Relaxed structures from a DFT study of these cases:
- MoOCl4 adsorbed on a full inhibitor layer of butylphosphonic acid (bound by BuPO3H2 + OH* → PC4H10O3* + H2O; 5.4 per nm²) on amorphous Al2O3 with 7.2 OH per nm²
- the reaction [C4H9O3P]H* + MoOCl4 → [C4H9O3P]MoOCl3* + HCl at a full inhibitor layer of butylphosphonic acid (bound by BuPO3H2 + OH* → PC4H10O3* + H2O; 5.4 per nm²) on amorphous Al2O3 with 7.2 OH per nm²
- the reaction O-H* + MoOCl4 → O-MoOCl3* + HCl at a full inhibitor layer of butylphosphonic acid (bound by BuPO3H2 + OH* → PC4H10O3* + H2O; 5.4 per nm²) on amorphous Al2O3 with 7.2 OH per nm²
- MoOCl4 adsorbed on a full inhibitor layer of butylphosphonic acid (bound by BuPO3H2 + OH* → PC4H10O3* + H2O; 5.4 per nm²), less one molecule per cell, on amorphous Al2O3 with 7.2 OH per nm²
- the reaction [C4H9O3P]H* + MoOCl4 → [C4H9O3P]MoOCl3* + HCl at a full inhibitor layer of butylphosphonic acid (bound by BuPO3H2 + OH* → PC4H10O3* + H2O; 5.4 per nm²), less one molecule per cell, on amorphous Al2O3 with 7.2 OH per nm²
- the reaction O-H* + MoOCl4 → O-MoOCl3* + HCl at a full inhibitor layer of butylphosphonic acid (bound by BuPO3H2 + OH* → PC4H10O3* + H2O; 5.4 per nm²), less one molecule per cell, on amorphous Al2O3 with 7.2 OH per nm²

They can include metastable forms and reference structures, such as a clean host or a free molecule. Learned potentials proposed many of the starting structures, and made any amorphous part.

A slab (Al36C20Cl4H59MoO72P5), relaxed in r2SCAN+rVV10 with the first 52 atoms held:
197
Lattice="10.3634 0 0 -0.0736 10.699 0 0 0 32.5" pbc="T T F"
H 0.559 4.656 6
H 9.607 0.713 6.199
H 5.632 10.403 6.731
O 0.467 5.129 6.829
O 9.748 10.666 6.761
H 9.216 6.821 7.071
O 5.081 10.394 7.52
H 5.85 3.325 7.611
H 1.074 0.032 7.696
O 8.667 6.339 7.703
O 9.895 2.857 7.856
O 7.309 9.059 7.923
O 7.394 1.112 8.008
O 5.21 2.731 8.013
O 2.407 3.369 8.13
Al 9.449 4.684 8.081
Al 1.776 5.05 8.104
O 2.843 6.349 8.106
Al 8.641 10.293 8.097
O 1.708 0.529 8.281
Al 1.059 2.227 8.485
Al 5.694 1.061 8.626
O 7.882 4.029 8.639
O 9.609 8.793 8.656
Al 8.473 2.212 8.85
Al 5.698 9.097 8.78
Al 8.071 7.672 8.858
O 3.776 9.044 9.201
Al 3.864 3.176 9.336
O 0.419 4.942 9.326
O 9.387 0.712 9.424
Al 3.141 7.388 9.432
O 4.031 1.361 9.509
O 6.329 7.542 9.528
Al 2.936 10.63 9.5
O 5.972 10.427 9.972
Al 6.879 4.149 10.114
O 0.801 2.328 10.245
O 5.134 4.168 10.174
Al 10.305 8.272 10.16
O 1.593 7.613 10.329
O 9.011 7.104 10.36
O 7.605 2.534 10.503
O 2.728 4.054 10.619
Al 0.226 0.58 10.739
O 4.096 6.629 10.674
Al 0.954 4.024 10.781
O 1.936 10.629 10.955
O 7.274 5.504 11.122
Al 5.875 6.843 11.183
O 9.971 9.604 11.252
Al 4.009 4.947 11.604
Al 8.897 5.911 11.69
Al 5.822 10.236 11.702
O 10.047 4.499 11.927
Al 8.166 1.955 12.098
Al 2.025 7.285 12.09
O 6.235 8.498 12.184
O 9.833 1.368 12.258
O 4.351 0.188 12.363
O 7.112 0.543 12.545
O 2.478 5.612 12.535
O 5.272 5.893 12.628
O 4.546 3.446 12.652
O 0.333 7.488 12.663
Al 2.485 10.374 12.661
Al 10.062 9.164 12.901
Al 4.065 1.821 13.147
O 2.774 8.585 13.082
O 7.675 3.232 13.268
O 2.373 1.462 13.378
O 8.685 5.949 13.452
O 0.844 10.289 13.47
Al 0.544 1.324 13.823
Al 5.99 3.508 13.778
Al 9.617 4.392 13.814
Al 7.014 8.523 13.812
O 8.742 8.605 13.87
Al 6.807 0.753 14.323
O 5.442 1.855 14.304
Al 2.261 5.286 14.264
Al 5.076 6.121 14.325
Al 9.904 7.014 14.331
O 10.137 2.809 14.465
O 0.58 5.489 14.483
O 3.42 6.582 14.708
O 6.246 9.818 14.747
O 6.299 7.273 14.828
O 5.654 4.661 15.035
Al 2.69 8.218 14.998
O 8.284 1.055 15.104
O 2.836 3.838 15.077
O 0.895 8.125 15.134
O 3.594 9.803 15.378
H 3.089 10.588 15.65
O 0.746 0.666 15.716
H 6.724 6.926 15.658
Al 8.744 2.619 15.806
O 8.979 4.46 15.794
H 1.942 1.385 16.05
O 9.164 6.951 15.995
H 0.606 8.206 16.051
Al 5.235 9.811 16.214
H 8.506 10.558 16.169
O 2.87 1.674 16.359
O 7.089 3.006 16.512
P 3.113 3.213 16.459
H 6.593 2.18 16.701
P 8.646 5.697 16.673
O 2.829 7.781 16.841
Al 5.882 4.477 16.935
O 7.142 5.829 16.853
O 9.112 10.188 16.897
O 5.808 0.544 16.962
P 10.279 0.599 17.013
O 4.51 3.31 16.96
O 4.591 5.945 17.223
O 5.221 8.39 17.228
O 9.664 1.982 17.269
H 0.981 3.58 17.447
H 2.026 5.007 17.488
P 4.116 7.343 17.565
C 1.996 3.924 17.657
H 5.703 0.869 17.881
H 1.108 9.699 18.146
H 1.926 0.583 18.247
H 0.093 5.775 18.167
C 0.972 0.058 18.347
C 9.386 5.592 18.287
H 9.262 4.578 18.674
H 8.676 7.596 18.718
O 6.199 4.227 18.751
C 2.446 3.596 19.082
H 2.561 2.511 19.203
H 3.442 4.014 19.237
C 8.751 6.626 19.225
C 3.699 7.474 19.301
O 5.804 1.72 19.367
H 7.725 6.313 19.439
H 2.766 6.905 19.405
H 3.437 8.524 19.476
C 0.416 0.235 19.761
H 8.557 2.755 19.841
P 6.208 3.098 19.769
H 9.71 10.483 19.836
H 0.293 1.303 19.972
H 0.5 3.723 20.009
H 1.411 5.215 20.032
H 5.035 5.972 20.076
C 1.507 4.131 20.152
C 4.714 6.986 20.325
H 0.165 7.199 20.293
H 5.608 7.618 20.291
C 9.534 6.798 20.52
C 7.828 3.146 20.559
H 1.349 9.228 20.583
H 2.361 0.008 20.654
H 8.052 4.208 20.708
C 1.276 10.302 20.791
O 5.228 3.623 20.94
H 9.703 5.819 20.983
H 8.613 8.687 21.072
H 4.811 2.879 21.392
C 8.817 7.704 21.508
C 1.998 3.82 21.556
Cl 5.626 10.214 21.579
H 7.981 1.335 21.732
H 2.038 2.739 21.718
H 3.003 4.216 21.711
H 3.21 6.38 21.725
C 4.108 7.009 21.725
H 7.856 7.273 21.798
C 7.929 2.416 21.9
H 3.758 8.023 21.952
H 10.043 2.659 22.122
C 0.825 10.517 22.227
H 1.346 4.247 22.32
H 9.405 7.853 22.416
H 10.156 10.19 22.369
H 0.953 0.871 22.505
H 7.024 2.607 22.491
H 5.433 5.529 22.575
C 9.141 2.876 22.699
H 9.101 3.968 22.797
C 5.066 6.531 22.806
H 5.93 7.194 22.884
H 1.452 9.96 22.928
Cl 4.042 1.586 23.285
H 4.584 6.503 23.785
Mo 5.347 10.496 23.808
H 9.286 1.155 24.013
C 9.238 2.244 24.078
Cl 7.377 9.482 24.108
O 4.256 9.339 24.252
H 10.128 2.584 24.611
H 8.367 2.501 24.686
Cl 5.866 0.947 25.742

A slab (Al36C20Cl4H59MoO72P5), relaxed in r2SCAN+rVV10 with the first 52 atoms held:
197
Lattice="10.3634 0 0 -0.0736 10.699 0 0 0 32.5" pbc="T T F"
H 0.559 4.656 6
H 9.607 0.713 6.199
H 5.632 10.403 6.731
O 0.467 5.129 6.829
O 9.748 10.666 6.761
H 9.216 6.821 7.071
O 5.081 10.394 7.52
H 5.85 3.325 7.611
H 1.074 0.032 7.696
O 8.667 6.339 7.703
O 9.895 2.857 7.856
O 7.309 9.059 7.923
O 7.394 1.112 8.008
O 5.21 2.731 8.013
O 2.407 3.369 8.13
Al 9.449 4.684 8.081
Al 1.776 5.05 8.104
O 2.843 6.349 8.106
Al 8.641 10.293 8.097
O 1.708 0.529 8.281
Al 1.059 2.227 8.485
Al 5.694 1.061 8.626
O 7.882 4.029 8.639
O 9.609 8.793 8.656
Al 8.473 2.212 8.85
Al 5.698 9.097 8.78
Al 8.071 7.672 8.858
O 3.776 9.044 9.201
Al 3.864 3.176 9.336
O 0.419 4.942 9.326
O 9.387 0.712 9.424
Al 3.141 7.388 9.432
O 4.031 1.361 9.509
O 6.329 7.542 9.528
Al 2.936 10.63 9.5
O 5.972 10.427 9.972
Al 6.879 4.149 10.114
O 0.801 2.328 10.245
O 5.134 4.168 10.174
Al 10.305 8.272 10.16
O 1.593 7.613 10.329
O 9.011 7.104 10.36
O 7.605 2.534 10.503
O 2.728 4.054 10.619
Al 0.226 0.58 10.739
O 4.096 6.629 10.674
Al 0.954 4.024 10.781
O 1.936 10.629 10.955
O 7.274 5.504 11.122
Al 5.875 6.843 11.183
O 9.971 9.604 11.252
Al 4.009 4.947 11.604
Al 8.897 5.911 11.69
Al 5.821 10.235 11.701
O 10.05 4.502 11.928
Al 8.164 1.955 12.099
Al 2.027 7.286 12.092
O 6.235 8.498 12.185
O 9.832 1.368 12.257
O 4.351 0.188 12.363
O 7.111 0.542 12.544
O 2.481 5.613 12.537
O 5.273 5.893 12.627
O 4.544 3.446 12.653
O 0.336 7.491 12.665
Al 2.485 10.374 12.661
Al 10.062 9.166 12.901
Al 4.065 1.82 13.146
O 2.776 8.586 13.084
O 7.669 3.23 13.267
O 2.374 1.463 13.377
O 8.69 5.951 13.452
O 0.844 10.291 13.47
Al 0.543 1.325 13.822
Al 5.988 3.507 13.78
Al 9.627 4.399 13.816
Al 7.016 8.525 13.813
O 8.744 8.606 13.872
Al 6.807 0.754 14.321
O 5.44 1.853 14.306
Al 2.266 5.288 14.268
Al 5.077 6.124 14.323
Al 9.908 7.019 14.332
O 10.14 2.814 14.46
O 0.586 5.495 14.487
O 3.423 6.585 14.711
O 6.301 7.274 14.826
O 6.251 9.819 14.752
O 5.65 4.662 15.034
Al 2.694 8.22 15.002
O 8.288 1.057 15.094
O 2.838 3.841 15.084
O 0.899 8.129 15.138
O 3.6 9.802 15.384
H 3.1 10.592 15.648
O 0.749 0.674 15.712
H 6.726 6.923 15.656
Al 8.743 2.622 15.796
O 8.978 4.463 15.785
H 1.951 1.384 16.047
O 9.168 6.954 15.995
H 0.61 8.206 16.055
Al 5.241 9.811 16.22
H 8.51 10.549 16.165
O 2.879 1.671 16.355
O 7.088 3.007 16.501
P 3.118 3.21 16.463
H 6.594 2.182 16.696
P 8.647 5.698 16.667
O 7.142 5.834 16.844
O 2.832 7.781 16.847
Al 5.885 4.48 16.933
O 9.118 10.187 16.892
O 5.816 0.542 16.971
P 10.279 0.605 17.007
O 4.515 3.31 16.966
O 4.593 5.944 17.229
O 5.225 8.389 17.232
O 9.658 1.985 17.262
H 0.984 3.57 17.446
H 2.028 4.996 17.496
P 4.12 7.342 17.572
C 1.999 3.913 17.662
H 5.701 0.873 17.887
H 1.117 9.713 18.14
H 0.092 5.757 18.158
C 0.97 0.07 18.344
H 1.92 0.603 18.252
C 9.384 5.582 18.279
O 6.223 4.229 18.744
H 9.251 4.568 18.662
H 8.687 7.589 18.721
C 2.437 3.584 19.091
H 2.541 2.499 19.218
C 8.759 6.617 19.223
H 3.435 3.996 19.253
C 3.71 7.475 19.31
O 5.785 1.732 19.379
H 7.734 6.308 19.443
H 2.766 6.926 19.419
H 3.472 8.53 19.49
C 0.401 0.238 19.753
H 8.569 2.782 19.818
P 6.214 3.106 19.769
H 9.699 10.477 19.819
H 0.266 1.304 19.967
H 0.48 3.742 19.985
H 1.411 5.221 20.01
C 1.49 4.138 20.143
H 5.006 5.936 20.078
C 4.724 6.962 20.323
H 0.185 7.174 20.28
H 5.64 7.559 20.266
C 9.553 6.776 20.513
C 7.835 3.115 20.559
H 1.348 9.24 20.579
H 2.343 0.03 20.657
H 8.048 4.163 20.789
C 1.262 10.313 20.787
O 5.251 3.66 20.939
H 9.721 5.793 20.967
H 8.667 8.671 21.091
H 4.819 2.927 21.399
Cl 5.799 10.069 21.409
H 8.106 1.217 21.533
C 8.853 7.68 21.514
C 1.943 3.837 21.561
H 1.943 2.76 21.746
H 2.956 4.204 21.733
C 4.147 7.016 21.735
C 7.918 2.253 21.823
H 3.246 6.392 21.764
H 7.885 7.262 21.799
H 3.807 8.037 21.951
C 0.797 10.521 22.22
H 6.945 2.274 22.338
H 9.939 2.8 22.295
H 1.288 4.302 22.302
H 9.444 7.805 22.422
H 10.139 10.163 22.356
H 0.888 0.879 22.491
H 5.501 5.555 22.576
C 8.979 2.722 22.815
H 8.533 4.86 22.762
C 5.125 6.554 22.805
H 5.983 7.227 22.869
H 1.437 9.989 22.926
Cl 4.024 1.417 22.957
C 8.639 4.048 23.484
H 9.109 1.954 23.584
Mo 5.615 10.623 23.589
H 4.657 6.527 23.791
Cl 7.729 9.811 23.925
H 7.696 3.974 24.032
H 9.415 4.342 24.193
O 4.684 9.452 24.288
Cl 6.167 1.444 25.241

A slab (Al36C20H59O71P5), relaxed in r2SCAN+rVV10 with the first 52 atoms held:
191
Lattice="10.3634 0 0 -0.0736 10.699 0 0 0 32.5" pbc="T T F"
H 0.559 4.656 6
H 9.607 0.713 6.199
H 5.632 10.403 6.731
O 0.467 5.129 6.829
O 9.748 10.666 6.761
H 9.216 6.821 7.071
O 5.081 10.394 7.52
H 5.85 3.325 7.611
H 1.074 0.032 7.696
O 8.667 6.339 7.703
O 9.895 2.857 7.856
O 7.309 9.059 7.923
O 7.394 1.112 8.008
O 5.21 2.731 8.013
O 2.407 3.369 8.13
Al 9.449 4.684 8.081
Al 1.776 5.05 8.104
O 2.843 6.349 8.106
Al 8.641 10.293 8.097
O 1.708 0.529 8.281
Al 1.059 2.227 8.485
Al 5.694 1.061 8.626
O 7.882 4.029 8.639
O 9.609 8.793 8.656
Al 8.473 2.212 8.85
Al 5.698 9.097 8.78
Al 8.071 7.672 8.858
O 3.776 9.044 9.201
Al 3.864 3.176 9.336
O 0.419 4.942 9.326
O 9.387 0.712 9.424
Al 3.141 7.388 9.432
O 4.031 1.361 9.509
O 6.329 7.542 9.528
Al 2.936 10.63 9.5
O 5.972 10.427 9.972
Al 6.879 4.149 10.114
O 0.801 2.328 10.245
O 5.134 4.168 10.174
Al 10.305 8.272 10.16
O 1.593 7.613 10.329
O 9.011 7.104 10.36
O 7.605 2.534 10.503
O 2.728 4.054 10.619
Al 0.226 0.58 10.739
O 4.096 6.629 10.674
Al 0.954 4.024 10.781
O 1.936 10.629 10.955
O 7.274 5.504 11.122
Al 5.875 6.843 11.183
O 9.971 9.604 11.252
Al 4.009 4.947 11.604
Al 8.898 5.925 11.697
Al 5.823 10.218 11.692
O 10.052 4.511 11.926
Al 8.199 1.933 12.067
Al 1.998 7.289 12.098
O 9.864 1.373 12.25
O 6.231 8.49 12.192
O 4.352 0.157 12.342
O 7.146 0.516 12.493
O 4.556 3.421 12.622
O 2.489 5.635 12.564
O 5.261 5.889 12.636
O 0.296 7.472 12.658
Al 2.486 10.35 12.672
Al 10.043 9.157 12.907
Al 4.08 1.791 13.119
O 2.756 8.559 13.103
O 7.707 3.194 13.255
O 2.392 1.446 13.364
O 8.658 5.929 13.457
O 0.834 10.276 13.485
Al 6.009 3.473 13.718
Al 0.58 1.317 13.828
Al 9.613 4.39 13.795
Al 6.986 8.532 13.831
O 8.719 8.592 13.883
O 5.483 1.812 14.241
Al 6.896 0.753 14.26
Al 2.232 5.339 14.286
Al 5.063 6.097 14.336
O 10.179 2.822 14.444
Al 9.853 7.006 14.361
O 0.543 5.495 14.498
O 3.425 6.585 14.83
O 6.272 7.269 14.823
O 6.24 9.863 14.752
O 8.452 0.937 14.954
O 5.676 4.609 14.992
O 2.826 3.894 15.061
O 0.854 8.099 15.138
Al 2.665 8.232 15.063
O 3.516 9.903 15.29
H 2.867 10.542 15.627
O 0.954 0.748 15.726
Al 8.819 2.526 15.71
H 6.652 6.988 15.69
O 8.928 4.401 15.835
O 9.079 6.901 16.022
H 0.56 8.259 16.045
H 8.771 10.417 15.987
H 2.116 1.555 16.155
O 7.074 2.734 16.223
Al 5.151 9.948 16.157
P 3.048 3.475 16.53
O 2.969 1.92 16.561
H 6.626 1.907 16.579
P 8.564 5.647 16.703
Al 6.1 4.164 16.788
O 7.036 5.728 16.823
O 9.352 10.097 16.755
O 2.694 8.019 16.92
P 0.051 0.594 16.977
O 5.707 0.649 17.014
O 4.394 3.827 17.08
H 0.852 4.137 17.065
O 5.129 8.486 17.091
O 9.671 1.917 17.196
C 1.816 4.219 17.572
H 2.1 5.279 17.605
H 5.347 1.022 17.855
P 3.926 7.813 17.851
O 4.23 6.402 18.222
H 1.334 9.829 18.163
H 1.951 0.795 18.297
H 10.232 5.915 18.344
C 1.068 0.153 18.363
C 9.207 5.539 18.365
O 6.549 3.781 18.509
H 9.237 4.483 18.653
H 0.945 2.919 19.042
C 1.795 3.603 18.988
H 3.476 9.87 18.958
H 8.299 7.386 19.056
H 2.695 3.002 19.157
O 4.927 1.951 19.31
H 7.309 5.957 19.268
C 8.331 6.33 19.348
C 3.629 8.84 19.299
H 4.593 5.106 19.423
P 5.674 3.206 19.636
H 8.896 9.86 19.562
C 0.453 0.268 19.76
H 2.686 8.509 19.753
H 5.694 9.108 19.845
H 10.291 1.222 19.861
H 10.296 8.872 19.94
H 0.774 5.194 20.033
O 4.739 4.409 20.107
C 1.692 4.615 20.125
H 2.518 5.325 20.052
C 9.812 9.831 20.162
C 4.752 8.823 20.331
H 1.287 0.307 20.469
H 4.89 7.804 20.71
C 8.786 6.21 20.801
H 7.303 2.02 20.854
H 9.077 5.174 21.01
H 9.685 6.811 20.975
H 4.38 0.088 21.057
C 6.749 2.945 21.052
H 7.476 3.761 21.08
C 1.718 3.921 21.478
H 7.324 7.636 21.52
C 4.462 9.787 21.478
H 0.876 3.227 21.581
H 2.641 3.349 21.596
C 9.485 9.916 21.647
H 6.812 5.963 21.66
C 7.675 6.629 21.754
H 9.081 0.171 21.885
H 8.816 9.119 21.967
H 3.523 9.493 21.963
H 6.514 10.171 22.043
H 0.034 9.848 22.245
H 5.246 2.069 22.328
H 1.658 4.638 22.299
C 6.005 2.857 22.381
C 5.583 9.833 22.505
H 5.464 3.792 22.552
H 8.003 6.619 22.795
H 5.767 8.846 22.938
H 5.353 10.517 23.323
H 7.456 1.637 23.396
C 6.938 2.589 23.555
H 7.716 3.361 23.576
H 5.431 1.79 24.891
C 6.202 2.563 24.887
H 5.712 3.52 25.076
H 6.879 2.363 25.719

A slab (Al36C20H59O71P5), relaxed in r2SCAN+rVV10 with the first 52 atoms held:
191
Lattice="10.3634 0 0 -0.0736 10.699 0 0 0 32.5" pbc="T T F"
H 0.559 4.656 6
H 9.607 0.713 6.199
H 5.632 10.403 6.731
O 0.467 5.129 6.829
O 9.748 10.666 6.761
H 9.216 6.821 7.071
O 5.081 10.394 7.52
H 5.85 3.325 7.611
H 1.074 0.032 7.696
O 8.667 6.339 7.703
O 9.895 2.857 7.856
O 7.309 9.059 7.923
O 7.394 1.112 8.008
O 5.21 2.731 8.013
O 2.407 3.369 8.13
Al 9.449 4.684 8.081
Al 1.776 5.05 8.104
O 2.843 6.349 8.106
Al 8.641 10.293 8.097
O 1.708 0.529 8.281
Al 1.059 2.227 8.485
Al 5.694 1.061 8.626
O 7.882 4.029 8.639
O 9.609 8.793 8.656
Al 8.473 2.212 8.85
Al 5.698 9.097 8.78
Al 8.071 7.672 8.858
O 3.776 9.044 9.201
Al 3.864 3.176 9.336
O 0.419 4.942 9.326
O 9.387 0.712 9.424
Al 3.141 7.388 9.432
O 4.031 1.361 9.509
O 6.329 7.542 9.528
Al 2.936 10.63 9.5
O 5.972 10.427 9.972
Al 6.879 4.149 10.114
O 0.801 2.328 10.245
O 5.134 4.168 10.174
Al 10.305 8.272 10.16
O 1.593 7.613 10.329
O 9.011 7.104 10.36
O 7.605 2.534 10.503
O 2.728 4.054 10.619
Al 0.226 0.58 10.739
O 4.096 6.629 10.674
Al 0.954 4.024 10.781
O 1.936 10.629 10.955
O 7.274 5.504 11.122
Al 5.875 6.843 11.183
O 9.971 9.604 11.252
Al 4.009 4.947 11.604
Al 8.902 5.917 11.704
Al 5.802 10.224 11.693
O 10.054 4.497 11.94
Al 8.157 1.949 12.088
Al 2.024 7.285 12.094
O 6.228 8.498 12.183
O 9.823 1.37 12.258
O 4.344 0.196 12.361
O 7.096 0.536 12.523
O 2.486 5.615 12.54
O 4.539 3.454 12.644
O 5.272 5.898 12.634
O 0.323 7.465 12.657
Al 2.48 10.369 12.658
Al 10.073 9.147 12.899
Al 4.035 1.838 13.124
O 2.767 8.587 13.081
O 2.353 1.482 13.34
O 7.607 3.139 13.307
O 8.696 5.929 13.473
O 0.839 10.295 13.452
Al 0.561 1.33 13.821
Al 5.948 3.517 13.806
Al 9.664 4.412 13.84
Al 7.013 8.543 13.81
O 8.74 8.599 13.857
Al 6.726 0.783 14.257
O 5.372 1.865 14.321
Al 2.288 5.296 14.271
Al 5.075 6.149 14.331
Al 9.904 7.021 14.362
O 10.086 2.797 14.459
O 0.608 5.502 14.506
O 3.417 6.61 14.722
O 6.23 9.849 14.722
O 6.318 7.283 14.82
O 2.879 3.836 15.044
Al 2.67 8.24 15.033
O 8.238 1.016 15.085
O 5.625 4.683 15.053
O 0.867 8.174 15.121
O 3.578 9.839 15.368
H 3.077 10.63 15.634
H 8.501 0.219 15.676
O 0.811 0.74 15.661
H 6.74 6.953 15.657
Al 8.754 2.632 15.844
O 9.004 4.456 15.829
H 0.452 8.565 15.907
O 9.173 6.941 16.02
H 1.938 1.391 16.051
Al 5.229 9.863 16.199
O 2.882 1.697 16.378
O 7.066 2.993 16.452
P 3.095 3.232 16.456
H 6.571 2.171 16.673
P 8.654 5.696 16.706
O 9.251 10.073 16.68
P 10.297 0.49 16.94
O 7.149 5.829 16.861
O 2.852 7.824 16.858
O 5.79 0.598 16.954
O 4.461 3.385 17.033
H 0.901 3.828 17.009
Al 5.869 4.504 16.959
O 9.626 1.868 17.228
O 5.263 8.421 17.163
O 4.607 5.993 17.275
C 1.863 3.974 17.505
H 2.08 5.048 17.477
P 4.153 7.406 17.573
H 5.634 0.925 17.869
H 1.912 10.411 17.864
H 0.095 5.77 18.194
C 1.042 0.064 18.291
C 9.397 5.544 18.318
O 6.27 4.215 18.74
H 9.312 4.506 18.654
H 1.274 0.986 18.821
H 0.564 8.718 18.806
H 8.668 7.502 18.892
C 1.851 3.447 18.951
H 2.542 2.601 19.051
H 0.849 3.064 19.172
C 8.756 6.5 19.328
C 3.802 7.666 19.305
C 0.419 9.705 19.256
O 5.618 1.766 19.37
H 3.601 8.739 19.395
H 9.702 9.826 19.384
H 7.738 6.159 19.534
H 2.849 7.161 19.494
P 6.134 3.103 19.772
H 3.274 4.788 19.825
H 8.47 2.66 19.938
H 1.618 5.378 19.859
C 2.238 4.487 19.99
H 5.147 6.197 20.142
H 5.736 7.853 20.244
C 4.839 7.229 20.333
H 0.197 6.978 20.388
H 2.185 9.917 20.477
C 7.709 3.016 20.641
C 9.567 6.575 20.615
C 1.107 9.796 20.619
H 0.74 1.203 20.925
O 5.168 3.735 20.91
H 7.966 4.048 20.909
H 9.734 5.562 21.001
H 4.546 3.071 21.222
H 0.974 8.86 21.168
H 8.686 8.431 21.306
C 2.055 3.958 21.406
C 0.641 0.249 21.451
H 2.52 2.974 21.527
H 7.719 1.088 21.61
H 0.995 3.824 21.639
H 9.943 0.103 21.663
C 4.254 7.34 21.739
C 8.891 7.424 21.68
H 3.345 6.728 21.778
C 7.661 2.143 21.897
H 3.929 8.372 21.915
H 7.939 6.981 21.971
H 2.482 4.628 22.154
H 1.163 0.347 22.405
H 6.695 2.269 22.398
H 9.736 2.404 22.403
H 5.586 5.896 22.644
H 9.508 7.517 22.576
C 5.21 6.903 22.838
C 8.762 2.482 22.894
H 6.065 7.579 22.903
H 8.654 3.532 23.192
H 4.72 6.9 23.813
H 8.859 0.54 23.853
C 8.733 1.591 24.127
H 7.779 1.681 24.651
H 9.527 1.849 24.83
